Relaxed point defects in Al4SeS3 (P63/mmc)

Each is one defect in a periodic cell, named by the atoms that it adds and removes. Nearby atoms may have rearranged, and its site needn't be the most stable one. Unless it was free, the lattice is the bulk crystal's, which may come from another functional.

One S vacancy (Al48S35Se12, charge +2), relaxed in r2SCAN+rVV10:
95
Lattice="10.8239 6.2492 0 0 12.4984 0 0 0 16.0975" pbc="T T T"
Se 0.069 4.157 1.479
Se 7.138 4.159 1.48
Se 3.606 10.358 1.498
S 1.819 13.529 1.643
S 5.388 13.527 1.646
S 1.793 7.276 1.663
S 5.409 7.273 1.654
S 9.057 7.305 1.659
S 7.235 10.407 1.691
S 8.974 13.556 1.658
S 10.799 16.66 1.691
Al 0.028 2.049 2.732
Al 9.019 5.239 2.681
Al 3.605 8.27 2.74
Al 7.244 8.323 2.686
Al 1.78 11.438 2.685
Al 5.431 11.435 2.687
Al 9.013 11.49 2.68
Al 7.178 14.549 2.734
Al 10.781 14.577 2.69
Al 3.603 14.035 2.944
Al 1.392 5.47 2.954
Al 5.816 5.474 2.955
Al 0.001 2.043 5.33
Al 9.015 5.225 5.291
Al 3.606 8.296 5.336
Al 7.215 8.3 5.302
Al 1.796 11.474 5.298
Al 5.418 11.471 5.297
Al 9.022 11.476 5.29
Al 7.211 14.541 5.331
Al 10.816 14.554 5.303
Al 1.789 5.24 5.487
Al 5.425 5.241 5.49
Al 3.605 14.515 5.484
S 3.607 4.15 6.342
S 9.015 7.278 6.326
S 7.221 10.407 6.259
S 9.021 13.527 6.33
S 10.817 16.661 6.261
S 1.799 7.325 6.397
S 5.411 7.326 6.402
S 1.768 13.509 6.4
S 5.443 13.507 6.396
Se 3.607 10.415 6.502
Se 10.785 10.385 6.563
Se 7.253 16.633 6.563
Se 3.611 2.088 9.584
Se 0 8.343 9.579
Se 7.223 8.344 9.58
S 0.005 2.09 9.74
S 1.804 5.218 9.728
S 5.418 5.215 9.732
S 9.026 5.217 9.733
S 3.611 8.344 9.731
S 1.808 11.464 9.734
S 5.415 11.463 9.731
S 9.024 11.466 9.735
S 7.218 14.588 9.741
Al 1.776 1.028 10.775
Al 0.002 4.174 10.768
Al 3.609 4.212 10.762
Al 7.225 4.175 10.767
Al 1.836 7.285 10.766
Al 5.386 7.285 10.765
Al 9.053 7.281 10.772
Al 3.612 10.425 10.768
Al 0.004 10.458 10.772
Al 7.219 10.46 10.771
Al 5.446 13.525 10.774
Al 8.995 13.53 10.773
Al 3.612 4.212 13.345
Al 1.78 1.035 13.363
Al 0.006 4.174 13.359
Al 7.219 4.175 13.358
Al 1.839 7.281 13.353
Al 5.386 7.28 13.352
Al 9.053 7.279 13.36
Al 3.613 10.423 13.361
Al 0.003 10.46 13.359
Al 7.22 10.46 13.358
Al 5.444 13.532 13.363
Al 8.994 13.529 13.361
S 0.003 2.092 14.398
S 1.811 5.215 14.391
S 5.412 5.214 14.39
S 9.02 5.214 14.399
S 3.613 8.338 14.391
S 1.809 11.466 14.395
S 5.415 11.465 14.398
S 9.027 11.463 14.397
S 7.218 14.593 14.398
Se 0.006 8.34 14.547
Se 7.217 8.34 14.546
Se 3.613 2.105 14.554

One S vacancy (Al48S35Se12, charge -2), loosely relaxed in r2SCAN+rVV10:
95
Lattice="10.8239 6.2492 0 0 12.4984 0 0 0 16.0975" pbc="T T T"
Se 7.094 4.202 1.549
Se 0.193 4.206 1.561
Se 3.639 10.417 1.553
S 1.922 1.147 1.73
S 5.393 7.174 1.695
S 1.783 7.349 1.661
S 9.067 7.322 1.694
S 7.283 10.386 1.706
S 0 10.488 1.701
S 5.448 13.522 1.686
S 9.043 13.542 1.694
Al 0.074 2.088 2.724
Al 4.835 4.93 2.706
Al 8.976 5.233 2.676
Al 3.636 8.237 2.687
Al 7.182 8.269 2.674
Al 0.014 8.37 2.699
Al 5.488 11.476 2.708
Al 9.113 11.463 2.707
Al 1.828 11.558 2.713
Al 7.214 14.585 2.691
Al 3.791 2.284 2.78
Al 2.121 5.311 2.769
Al 5.244 5.137 5.226
Al -0.001 2.045 5.319
Al 1.781 5.21 5.314
Al 9.002 5.209 5.26
Al 0.004 8.316 5.279
Al 3.598 8.255 5.256
Al 7.176 8.292 5.26
Al 1.77 11.49 5.292
Al 5.439 11.481 5.28
Al 9.022 11.454 5.286
Al 3.58 14.539 5.333
Al 7.199 14.551 5.269
S 5.388 7.233 6.294
S 8.994 7.275 6.305
S 7.212 10.386 6.287
S 9.016 13.531 6.311
S 10.796 16.664 6.295
S 3.531 4.121 6.411
S 1.795 7.296 6.352
S 1.763 13.51 6.405
S 5.428 13.526 6.357
Se 7.163 4.168 6.457
Se 3.605 10.394 6.458
Se 10.785 10.384 6.562
Se 7.218 8.336 9.596
Se 3.611 14.577 9.603
Se 10.82 14.587 9.605
S 0.004 2.083 9.777
S 1.804 5.212 9.764
S 5.42 5.212 9.766
S 9.018 5.209 9.76
S 3.61 8.332 9.769
S 1.814 11.453 9.772
S 5.419 11.453 9.768
S 9.028 11.46 9.771
S 7.214 14.585 9.771
Al 0.004 4.166 10.799
Al 3.613 4.199 10.784
Al 7.22 4.168 10.798
Al 1.831 7.279 10.795
Al 5.392 7.279 10.797
Al 9.051 7.274 10.802
Al 3.617 10.414 10.8
Al 7.228 10.448 10.806
Al 0 10.46 10.802
Al 1.782 13.517 10.805
Al 5.444 13.518 10.804
Al 8.988 13.526 10.803
Al 0.003 4.166 13.389
Al 3.611 4.204 13.365
Al 7.22 4.17 13.392
Al 1.83 7.286 13.379
Al 5.388 7.284 13.385
Al 9.047 7.28 13.379
Al 3.613 10.422 13.389
Al 7.229 10.456 13.385
Al 1.783 13.526 13.385
Al 5.441 13.523 13.385
Al 8.987 13.527 13.383
Al 10.822 16.717 13.381
S 0.001 2.084 14.409
S 1.811 5.216 14.402
S 5.408 5.212 14.403
S 9.016 5.215 14.42
S 3.606 8.338 14.407
S 1.809 11.463 14.416
S 5.416 11.459 14.417
S 9.032 11.464 14.418
S 7.213 14.586 14.412
Se 3.612 2.103 14.58
Se 7.214 8.34 14.584
Se 10.821 14.594 14.572

One S vacancy (Al48S35Se12, charge +1, atomic moments summing to 0.3 μB), loosely relaxed in r2SCAN+rVV10:
95
Lattice="10.8239 6.2492 0 0 12.4984 0 0 0 16.0975" pbc="T T T"
Se 3.603 10.413 1.488
Se 0.105 4.168 1.559
Se 7.097 4.173 1.558
S 9.017 7.292 1.65
S 9.011 13.541 1.648
S 1.827 1.068 1.711
S 5.375 7.249 1.716
S 1.828 7.252 1.724
S 7.23 10.408 1.676
S 5.376 13.567 1.715
S 10.797 16.666 1.677
Al 9.009 5.236 2.703
Al 3.606 8.332 2.727
Al 7.223 8.317 2.706
Al 10.807 8.285 2.723
Al 1.777 11.453 2.707
Al 5.43 11.452 2.706
Al 9.016 11.487 2.7
Al 7.221 14.541 2.723
Al 10.802 14.569 2.705
Al 1.918 5.213 2.809
Al 5.294 5.225 2.82
Al 3.601 14.525 2.828
Al 9.047 5.238 5.294
Al 3.608 8.339 5.312
Al 7.23 8.33 5.303
Al 10.796 8.283 5.306
Al 1.781 11.455 5.298
Al 5.43 11.452 5.297
Al 8.986 11.487 5.289
Al 7.24 14.534 5.307
Al 10.799 14.581 5.298
Al 3.602 2.109 5.444
Al 1.853 5.213 5.427
Al 5.359 5.217 5.433
S 1.786 1.032 6.335
S 1.801 7.309 6.329
S 5.408 7.312 6.342
S 7.219 10.415 6.323
S 5.423 13.53 6.327
S 10.817 16.664 6.323
S 9.012 7.285 6.361
S 9.024 13.531 6.362
S 3.604 4.167 6.461
Se 3.606 10.43 6.529
Se 10.806 10.406 6.494
Se 7.229 16.653 6.5
Se 0.002 8.333 9.588
Se 7.214 8.333 9.589
Se 3.607 14.579 9.59
S 0.004 2.082 9.742
S 1.798 5.207 9.74
S 5.417 5.206 9.743
S 9.018 5.212 9.743
S 3.609 8.337 9.741
S 1.8 11.459 9.748
S 5.416 11.457 9.746
S 9.023 11.46 9.743
S 7.211 14.58 9.747
Al 1.774 1.025 10.784
Al 3.606 4.203 10.77
Al 1.836 7.274 10.775
Al 5.381 7.275 10.776
Al 9.05 7.277 10.778
Al 3.609 10.42 10.774
Al 7.221 10.45 10.779
Al 10.821 10.413 10.775
Al 5.439 13.521 10.783
Al 8.992 13.525 10.778
Al 7.221 16.663 10.777
Al 10.82 16.699 10.779
Al 1.771 1.032 13.37
Al 0.005 4.17 13.368
Al 3.608 4.202 13.352
Al 7.213 4.168 13.368
Al 1.835 7.275 13.361
Al 5.38 7.279 13.361
Al 9.048 7.27 13.365
Al 3.611 10.413 13.365
Al 0.003 10.452 13.365
Al 7.214 10.452 13.365
Al 5.443 13.53 13.37
Al 8.998 13.518 13.366
S 1.813 5.21 14.399
S 5.405 5.211 14.395
S 3.607 8.331 14.4
S 10.818 8.338 14.402
S 1.809 11.461 14.395
S 5.41 11.463 14.398
S 9.023 11.451 14.402
S 7.223 14.584 14.398
S 9.017 17.702 14.4
Se 3.607 2.096 14.562
Se 0.005 8.335 14.553
Se 7.214 8.333 14.551

One S vacancy (Al112S83Se28), relaxed in r2SCAN+rVV10:
223
Lattice="7.2159 0 -16.0975 3.608 18.7476 0 18.0399 6.2492 0" pbc="T T T"
Se 10.828 10.407 -14.578
Se 18.049 10.408 -14.568
Se 14.43 16.675 -14.571
Se 21.646 16.663 -14.565
Se 25.244 22.917 -14.562
Se 7.358 4.173 -14.521
Se 14.289 4.171 -14.521
S 9.081 1.12 -14.36
S 17.988 4.162 -14.408
S 9.074 7.196 -14.366
S 12.574 7.194 -14.366
S 16.215 7.278 -14.422
S 19.842 7.291 -14.414
S 23.463 7.299 -14.421
S 14.42 10.381 -14.403
S 21.696 10.417 -14.411
S 12.628 13.541 -14.407
S 16.23 13.536 -14.409
S 19.847 13.545 -14.412
S 23.472 13.53 -14.423
S 25.276 16.634 -14.404
S 10.838 16.696 -14.403
S 18.018 16.688 -14.403
S 19.827 19.793 -14.42
S 23.451 19.782 -14.408
S 27.067 19.793 -14.406
S 16.173 19.867 -14.359
Al 7.223 2.052 -13.37
Al 16.191 5.219 -13.385
Al 19.783 5.221 -13.387
Al 10.824 8.297 -13.371
Al 14.397 8.278 -13.384
Al 18.026 8.287 -13.387
Al 21.655 8.33 -13.388
Al 9.003 11.468 -13.38
Al 12.654 11.467 -13.38
Al 16.202 11.46 -13.385
Al 19.897 11.471 -13.391
Al 23.495 11.47 -13.387
Al 21.663 14.539 -13.385
Al 25.291 14.531 -13.385
Al 10.831 14.6 -13.382
Al 14.431 14.556 -13.378
Al 18.034 14.589 -13.386
Al 19.808 17.729 -13.38
Al 23.493 17.706 -13.383
Al 12.625 17.764 -13.375
Al 16.235 17.763 -13.375
Al 18.03 20.799 -13.368
Al 21.635 20.822 -13.386
Al 25.255 20.795 -13.378
Al 27.086 23.984 -13.379
Al 10.823 2.32 -13.331
Al 9.322 5.094 -13.336
Al 12.324 5.093 -13.335
Al 7.207 2.05 -10.792
Al 16.249 5.225 -10.804
Al 19.804 5.223 -10.802
Al 7.222 8.319 -10.801
Al 10.825 8.31 -10.793
Al 14.426 8.319 -10.799
Al 18.031 8.294 -10.802
Al 21.652 8.328 -10.796
Al 8.999 11.474 -10.794
Al 12.652 11.473 -10.794
Al 16.204 11.469 -10.801
Al 19.882 11.473 -10.806
Al 23.439 11.474 -10.807
Al 21.655 14.541 -10.8
Al 10.828 14.587 -10.792
Al 14.434 14.552 -10.793
Al 18.036 14.585 -10.796
Al 9.044 17.73 -10.793
Al 12.607 17.732 -10.795
Al 16.256 17.732 -10.795
Al 19.816 17.728 -10.794
Al 23.486 17.718 -10.799
Al 18.049 20.796 -10.79
Al 21.644 20.823 -10.793
Al 25.255 20.796 -10.795
Al 10.823 2.158 -10.724
Al 9.104 5.195 -10.745
Al 12.543 5.195 -10.745
S 5.408 1.043 -9.751
S 9.026 7.285 -9.767
S 12.623 7.285 -9.766
S 16.23 7.287 -9.765
S 19.841 7.292 -9.774
S 7.223 10.406 -9.774
S 14.429 10.406 -9.772
S 21.66 10.416 -9.777
S 9.022 13.544 -9.765
S 12.631 13.542 -9.763
S 16.237 13.536 -9.766
S 19.843 13.54 -9.774
S 23.458 13.535 -9.766
S 10.826 16.675 -9.768
S 18.035 16.671 -9.769
S 12.63 19.8 -9.766
S 16.232 19.8 -9.766
S 23.452 19.785 -9.766
S 21.635 22.911 -9.774
S 19.847 19.788 -9.749
Se 7.222 4.168 -9.607
S 10.824 4.174 -9.603
Se 14.426 4.167 -9.605
Se 10.825 10.42 -9.591
Se 18.045 10.415 -9.62
Se 14.432 16.668 -9.599
Se 21.65 16.659 -9.613
Se 25.248 22.915 -9.611
Se 3.607 2.082 -6.512
Se 7.217 8.333 -6.51
Se 14.432 8.333 -6.508
Se 10.823 14.583 -6.507
Se 18.04 14.582 -6.509
Se 14.431 20.829 -6.497
Se 21.649 20.833 -6.508
S 5.414 5.208 -6.355
S 16.235 5.208 -6.351
S 5.412 11.458 -6.352
S 9.02 11.458 -6.35
S 12.628 11.458 -6.35
S 16.238 11.457 -6.352
S 19.841 11.459 -6.356
S 7.216 14.584 -6.351
S 14.433 14.583 -6.35
S 21.648 14.584 -6.352
S 16.236 17.706 -6.35
S 19.845 17.707 -6.35
S 18.039 20.833 -6.35
S 7.215 2.084 -6.347
S 9.017 5.208 -6.346
S 12.628 5.208 -6.346
S 10.823 8.333 -6.35
S 18.04 8.334 -6.349
S 9.019 17.708 -6.347
S 12.627 17.707 -6.35
S 23.453 23.958 -6.347
Al 3.607 4.201 -5.331
Al 7.214 4.167 -5.319
Al 10.823 4.202 -5.315
Al 5.383 7.275 -5.322
Al 9.048 7.276 -5.316
Al 12.599 7.276 -5.318
Al 16.265 7.274 -5.319
Al 19.816 7.277 -5.317
Al 7.215 10.449 -5.32
Al 10.824 10.417 -5.322
Al 18.041 10.417 -5.322
Al 14.433 10.45 -5.319
Al 5.442 13.525 -5.32
Al 8.99 13.524 -5.319
Al 12.657 13.525 -5.32
Al 16.208 13.523 -5.319
Al 19.874 13.524 -5.322
Al 7.216 16.665 -5.32
Al 10.823 16.7 -5.318
Al 14.432 16.666 -5.322
Al 18.041 16.698 -5.319
Al 21.649 16.666 -5.323
Al 9.046 19.775 -5.316
Al 12.596 19.771 -5.314
Al 16.268 19.771 -5.315
Al 19.815 19.775 -5.319
Al 18.041 22.914 -5.32
Al 21.648 22.949 -5.317
Al 1.777 1.031 -2.729
Al 3.608 4.201 -2.748
Al 7.213 4.166 -2.728
Al 10.822 4.202 -2.73
Al 5.382 7.276 -2.736
Al 9.047 7.274 -2.731
Al 12.597 7.276 -2.734
Al 16.265 7.274 -2.734
Al 3.608 10.418 -2.732
Al 7.215 10.45 -2.734
Al 10.824 10.416 -2.731
Al 18.041 10.416 -2.73
Al 14.433 10.45 -2.734
Al 5.442 13.525 -2.734
Al 8.991 13.524 -2.733
Al 12.657 13.525 -2.734
Al 16.209 13.523 -2.732
Al 19.875 13.525 -2.736
Al 7.216 16.667 -2.729
Al 10.823 16.702 -2.732
Al 14.433 16.666 -2.731
Al 18.041 16.699 -2.733
Al 9.047 19.778 -2.728
Al 12.597 19.772 -2.73
Al 16.268 19.772 -2.731
Al 19.816 19.775 -2.734
Al 18.04 22.914 -2.729
Al 21.648 22.95 -2.732
S 1.809 5.208 -1.705
S 5.405 5.208 -1.705
S 9.016 5.207 -1.698
S 12.628 5.21 -1.702
S 3.608 8.335 -1.705
S 10.822 8.334 -1.701
S 18.039 8.335 -1.701
S 5.412 11.459 -1.703
S 9.02 11.457 -1.702
S 12.628 11.458 -1.703
S 16.239 11.456 -1.699
S 7.216 14.584 -1.702
S 14.433 14.583 -1.703
S 5.413 17.711 -1.701
S 9.019 17.71 -1.7
S 12.629 17.706 -1.7
S 16.237 17.705 -1.701
S 19.845 17.708 -1.703
S 10.823 20.833 -1.698
S 18.042 20.832 -1.7
S 19.843 23.957 -1.7
Se 3.608 2.097 -1.536
Se 7.212 8.333 -1.544
Se 14.431 8.333 -1.546
Se 3.61 14.584 -1.545
Se 10.824 14.584 -1.545
Se 18.043 14.581 -1.545
Se 14.433 20.83 -1.546

One S vacancy (Al112S83Se28, charge -1, atomic moments summing to 0.3 μB), relaxed in r2SCAN+rVV10:
223
Lattice="7.2159 0 -16.0975 3.608 18.7476 0 18.0399 6.2492 0" pbc="T T T"
Se 10.826 10.414 -14.577
Se 18.059 10.399 -14.561
Se 14.435 16.662 -14.556
Se 21.647 16.661 -14.554
Se 25.249 22.924 -14.555
Se 7.397 4.193 -14.53
Se 14.253 4.173 -14.541
S 9.111 1.126 -14.366
S 17.981 4.164 -14.41
S 12.582 7.186 -14.389
S 9.01 7.296 -14.401
S 16.212 7.27 -14.432
S 19.848 7.291 -14.408
S 23.495 7.311 -14.403
S 14.418 10.382 -14.411
S 21.715 10.413 -14.403
S 12.632 13.537 -14.41
S 16.235 13.519 -14.407
S 19.854 13.53 -14.413
S 23.466 13.531 -14.407
S 18.036 16.648 -14.402
S 10.853 16.693 -14.396
S 25.26 16.676 -14.405
S 16.233 19.781 -14.393
S 19.836 19.787 -14.422
S 23.446 19.799 -14.406
S 27.067 19.801 -14.405
Al 7.279 2.08 -13.367
Al 12.102 4.988 -13.388
Al 9.367 5.222 -13.354
Al 16.143 5.199 -13.409
Al 19.775 5.219 -13.387
Al 10.832 8.264 -13.401
Al 14.37 8.259 -13.411
Al 18.014 8.27 -13.389
Al 21.673 8.327 -13.385
Al 16.198 11.441 -13.387
Al 9.007 11.472 -13.382
Al 12.651 11.46 -13.387
Al 19.912 11.459 -13.39
Al 23.54 11.459 -13.386
Al 14.434 14.544 -13.379
Al 21.661 14.533 -13.379
Al 10.838 14.596 -13.385
Al 18.043 14.565 -13.385
Al 25.273 14.574 -13.382
Al 16.26 17.737 -13.368
Al 19.803 17.728 -13.381
Al 23.486 17.727 -13.379
Al 12.642 17.796 -13.372
Al 18.02 20.812 -13.391
Al 21.625 20.829 -13.386
Al 25.257 20.8 -13.378
Al 27.105 23.989 -13.381
Al 10.934 2.261 -13.315
Al 7.223 2.05 -10.779
Al 12.489 5.145 -10.836
Al 9.066 5.188 -10.781
Al 16.217 5.21 -10.825
Al 19.795 5.214 -10.805
Al 7.226 8.314 -10.796
Al 10.815 8.275 -10.825
Al 14.401 8.291 -10.825
Al 18.027 8.278 -10.807
Al 21.65 8.319 -10.797
Al 8.994 11.461 -10.796
Al 12.65 11.458 -10.802
Al 16.197 11.454 -10.805
Al 19.878 11.46 -10.807
Al 23.454 11.461 -10.804
Al 14.428 14.547 -10.795
Al 21.646 14.533 -10.797
Al 10.828 14.58 -10.796
Al 18.034 14.568 -10.796
Al 9.046 17.723 -10.798
Al 12.604 17.742 -10.794
Al 16.26 17.729 -10.791
Al 19.805 17.719 -10.797
Al 23.478 17.719 -10.795
Al 18.029 20.791 -10.809
Al 21.637 20.82 -10.796
Al 25.253 20.789 -10.796
Al 14.426 20.817 -10.74
S 5.407 1.034 -9.757
S 12.607 7.242 -9.801
S 9.018 7.277 -9.758
S 16.22 7.278 -9.783
S 19.838 7.281 -9.772
S 7.211 10.409 -9.767
S 14.424 10.384 -9.785
S 21.655 10.408 -9.782
S 9.023 13.536 -9.769
S 12.627 13.529 -9.767
S 16.229 13.523 -9.769
S 19.837 13.524 -9.768
S 23.45 13.533 -9.767
S 18.037 16.646 -9.765
S 10.821 16.661 -9.771
S 19.841 19.78 -9.762
S 23.449 19.786 -9.761
S 21.618 22.911 -9.785
S 12.607 19.772 -9.711
S 16.253 19.773 -9.729
S 10.786 4.126 -9.649
Se 7.205 4.157 -9.572
Se 14.394 4.16 -9.63
Se 10.823 10.399 -9.611
Se 18.039 10.401 -9.623
Se 14.43 16.659 -9.603
Se 21.643 16.653 -9.613
Se 25.246 22.909 -9.616
Se 3.607 2.082 -6.513
Se 7.215 8.332 -6.51
Se 14.432 8.332 -6.512
Se 10.823 14.583 -6.509
Se 18.039 14.581 -6.511
Se 14.432 20.829 -6.502
Se 21.649 20.834 -6.508
S 12.627 5.207 -6.352
S 16.236 5.208 -6.352
S 10.823 8.332 -6.35
S 5.412 11.458 -6.351
S 9.02 11.457 -6.35
S 12.629 11.458 -6.35
S 16.238 11.456 -6.352
S 19.841 11.458 -6.354
S 7.217 14.584 -6.35
S 14.433 14.582 -6.351
S 21.648 14.584 -6.351
S 16.236 17.705 -6.351
S 19.844 17.708 -6.35
S 18.039 20.833 -6.351
S 7.215 2.083 -6.344
S 5.414 5.21 -6.35
S 9.016 5.208 -6.348
S 18.041 8.334 -6.348
S 9.019 17.708 -6.347
S 12.628 17.706 -6.35
S 23.452 23.958 -6.346
Al 3.607 4.2 -5.328
Al 7.215 4.167 -5.317
Al 10.823 4.202 -5.32
Al 5.383 7.276 -5.318
Al 9.047 7.274 -5.318
Al 12.599 7.273 -5.323
Al 16.264 7.274 -5.321
Al 19.818 7.278 -5.315
Al 7.215 10.447 -5.32
Al 10.824 10.414 -5.325
Al 14.433 10.447 -5.321
Al 18.041 10.417 -5.32
Al 5.441 13.525 -5.321
Al 8.991 13.523 -5.32
Al 12.657 13.524 -5.321
Al 16.208 13.522 -5.319
Al 19.873 13.524 -5.321
Al 7.216 16.666 -5.32
Al 10.825 16.699 -5.318
Al 14.432 16.665 -5.323
Al 18.04 16.698 -5.321
Al 21.648 16.667 -5.323
Al 9.046 19.775 -5.315
Al 12.599 19.771 -5.316
Al 16.267 19.772 -5.319
Al 19.814 19.776 -5.321
Al 18.039 22.915 -5.325
Al 21.647 22.95 -5.318
Al 1.781 1.033 -2.727
Al 3.608 4.2 -2.745
Al 7.214 4.166 -2.725
Al 10.822 4.202 -2.736
Al 5.382 7.276 -2.732
Al 9.046 7.274 -2.734
Al 12.599 7.276 -2.738
Al 16.266 7.275 -2.736
Al 3.608 10.417 -2.732
Al 7.216 10.447 -2.735
Al 10.825 10.415 -2.734
Al 14.436 10.449 -2.736
Al 18.043 10.417 -2.727
Al 5.442 13.524 -2.736
Al 8.992 13.523 -2.735
Al 12.658 13.525 -2.737
Al 16.209 13.523 -2.734
Al 19.875 13.526 -2.736
Al 7.217 16.667 -2.73
Al 10.824 16.701 -2.734
Al 14.432 16.666 -2.733
Al 18.041 16.699 -2.736
Al 9.046 19.779 -2.727
Al 12.597 19.773 -2.733
Al 16.267 19.774 -2.735
Al 19.816 19.775 -2.736
Al 18.04 22.915 -2.734
Al 21.649 22.951 -2.734
S 1.811 5.209 -1.707
S 5.405 5.207 -1.706
S 9.019 5.208 -1.701
S 12.628 5.21 -1.706
S 3.607 8.336 -1.706
S 10.824 8.333 -1.706
S 18.04 8.334 -1.703
S 5.413 11.459 -1.706
S 9.022 11.456 -1.706
S 12.63 11.457 -1.707
S 16.238 11.457 -1.701
S 7.217 14.583 -1.705
S 14.433 14.582 -1.706
S 5.414 17.71 -1.703
S 9.02 17.709 -1.703
S 12.629 17.705 -1.703
S 16.236 17.707 -1.705
S 19.844 17.709 -1.706
S 10.825 20.83 -1.701
S 18.042 20.833 -1.704
S 19.843 23.957 -1.704
Se 3.609 2.097 -1.531
Se 7.214 8.333 -1.544
Se 14.432 8.332 -1.548
Se 3.61 14.584 -1.547
Se 10.824 14.582 -1.549
Se 18.041 14.583 -1.548
Se 14.433 20.831 -1.549

One S vacancy (Al48S35Se12, charge +1, atomic moments summing to 0.3 μB), relaxed in HSE06:
95
Lattice="10.8239 6.2492 0 0 12.4984 0 0 0 16.0975" pbc="T T T"
Se 3.603 10.407 1.516
Se 0.102 4.174 1.58
Se 7.104 4.177 1.577
S 1.83 1.065 1.716
S 1.817 7.257 1.731
S 5.383 7.252 1.724
S 9.02 7.294 1.673
S 7.231 10.403 1.695
S 9.004 13.547 1.672
S 5.378 13.556 1.719
S 10.798 16.669 1.696
Al 9.015 5.237 2.711
Al 3.603 8.316 2.733
Al 7.222 8.317 2.714
Al 10.815 8.29 2.731
Al 5.437 11.445 2.713
Al 1.772 11.453 2.714
Al 9.013 11.487 2.706
Al 7.211 14.542 2.732
Al 10.8 14.575 2.711
Al 1.869 5.253 2.835
Al 5.347 5.256 2.841
Al 3.605 14.447 2.852
Al 9.042 5.235 5.282
Al 3.607 8.324 5.3
Al 7.223 8.328 5.29
Al 10.801 8.285 5.298
Al 1.781 11.459 5.288
Al 5.429 11.457 5.287
Al 8.986 11.485 5.279
Al 7.229 14.537 5.299
Al 10.804 14.582 5.287
Al 3.606 2.105 5.427
Al 1.852 5.218 5.407
Al 5.365 5.219 5.414
S 1.788 1.034 6.321
S 1.8 7.31 6.317
S 5.408 7.31 6.33
S 9.009 7.285 6.331
S 7.217 10.414 6.297
S 5.422 13.529 6.321
S 9.022 13.535 6.33
S 10.816 16.666 6.298
S 3.607 4.166 6.43
Se 3.604 10.424 6.495
Se 10.805 10.404 6.473
Se 7.231 16.651 6.485
Se 3.609 2.082 9.609
Se 0 8.333 9.609
Se 7.215 8.335 9.61
S 0.004 2.085 9.761
S 1.8 5.207 9.756
S 5.416 5.207 9.756
S 9.018 5.21 9.757
S 3.608 8.34 9.755
S 1.803 11.457 9.76
S 5.414 11.457 9.758
S 9.023 11.46 9.757
S 7.212 14.583 9.759
Al 3.609 4.204 10.78
Al 1.837 7.275 10.782
Al 5.379 7.275 10.782
Al 9.052 7.275 10.786
Al 3.609 10.421 10.784
Al 10.822 10.416 10.785
Al 7.22 10.454 10.787
Al 1.775 13.521 10.79
Al 5.443 13.521 10.79
Al 8.988 13.524 10.786
Al 7.219 16.664 10.784
Al 10.821 16.702 10.787
Al 1.773 1.029 13.364
Al 0.003 4.169 13.363
Al 3.61 4.205 13.352
Al 7.215 4.168 13.363
Al 1.836 7.274 13.357
Al 5.38 7.274 13.356
Al 9.051 7.27 13.36
Al 3.61 10.416 13.361
Al -0.001 10.455 13.359
Al 7.216 10.455 13.36
Al 5.445 13.529 13.365
Al 8.99 13.521 13.36
S 1.809 5.209 14.39
S 5.409 5.209 14.389
S 9.017 5.206 14.392
S 3.608 8.333 14.387
S 10.821 8.336 14.39
S 1.807 11.46 14.386
S 5.41 11.462 14.389
S 9.023 11.456 14.39
S 7.22 14.586 14.392
Se 3.608 2.094 14.544
Se 0.001 8.334 14.535
Se 7.214 8.334 14.533

One S vacancy (Al48S35Se12, charge -1, atomic moments summing to 0.3 μB), relaxed in HSE06:
95
Lattice="10.8239 6.2492 0 0 12.4984 0 0 0 16.0975" pbc="T T T"
Se 0.176 4.198 1.597
Se 7.063 4.194 1.595
Se 3.621 10.424 1.559
S 5.375 7.19 1.735
S 1.795 7.315 1.712
S 9.042 7.309 1.699
S 7.265 10.39 1.726
S 5.42 13.54 1.718
S 9.034 13.545 1.696
S 10.808 16.715 1.72
S 1.9 1.14 1.752
Al 0.041 2.071 2.733
Al 4.893 4.987 2.718
Al 8.97 5.231 2.699
Al 3.621 8.274 2.711
Al 7.182 8.274 2.7
Al 0.006 8.353 2.717
Al 1.805 11.542 2.721
Al 5.468 11.478 2.72
Al 9.085 11.47 2.714
Al 7.213 14.565 2.712
Al 3.735 2.276 2.788
Al 2.135 5.245 2.76
Al 3.595 2.081 5.347
Al 1.841 5.199 5.317
Al 5.272 5.152 5.255
Al 9.013 5.222 5.268
Al 3.599 8.281 5.273
Al 7.187 8.299 5.271
Al 10.815 8.292 5.306
Al 1.771 11.491 5.289
Al 5.432 11.482 5.284
Al 9.004 11.466 5.283
Al 7.206 14.545 5.28
Al 10.821 14.572 5.287
S 5.39 7.245 6.292
S 1.796 7.289 6.328
S 8.999 7.283 6.314
S 7.21 10.395 6.285
S 5.422 13.532 6.347
S 9.015 13.534 6.317
S 10.803 16.668 6.292
S 1.777 1.03 6.367
S 3.567 4.133 6.442
Se 7.178 4.168 6.447
Se 3.602 10.409 6.463
Se 10.806 10.404 6.502
Se -0.001 8.335 9.617
Se 7.215 8.335 9.614
Se 3.609 14.577 9.617
S 0.002 2.082 9.776
S 1.798 5.21 9.77
S 5.417 5.208 9.771
S 9.019 5.21 9.769
S 3.609 8.337 9.77
S 1.804 11.457 9.774
S 5.413 11.457 9.772
S 9.021 11.458 9.773
S 7.215 14.583 9.772
Al -0.001 4.166 10.796
Al 3.608 4.201 10.785
Al 1.835 7.276 10.795
Al 5.383 7.275 10.796
Al 9.047 7.274 10.797
Al 3.609 10.417 10.795
Al 7.218 10.449 10.799
Al 1.777 13.522 10.802
Al 5.443 13.522 10.8
Al 8.99 13.525 10.798
Al 7.219 16.664 10.796
Al 10.821 16.701 10.798
Al 1.777 1.03 13.376
Al 0.004 4.169 13.376
Al 3.609 4.202 13.357
Al 7.216 4.167 13.377
Al 1.836 7.277 13.368
Al 5.383 7.276 13.37
Al 9.047 7.273 13.371
Al 3.61 10.417 13.374
Al 7.217 10.45 13.373
Al 0.001 10.454 13.371
Al 5.443 13.528 13.375
Al 8.992 13.522 13.371
S 1.811 5.209 14.394
S 5.407 5.207 14.391
S 9.019 5.208 14.399
S 3.608 8.335 14.394
S 10.822 8.335 14.395
S 1.806 11.461 14.396
S 5.412 11.461 14.396
S 9.024 11.456 14.397
S 7.219 14.584 14.397
Se 0.001 8.335 14.547
Se 3.61 2.095 14.556
Se 7.215 8.333 14.552
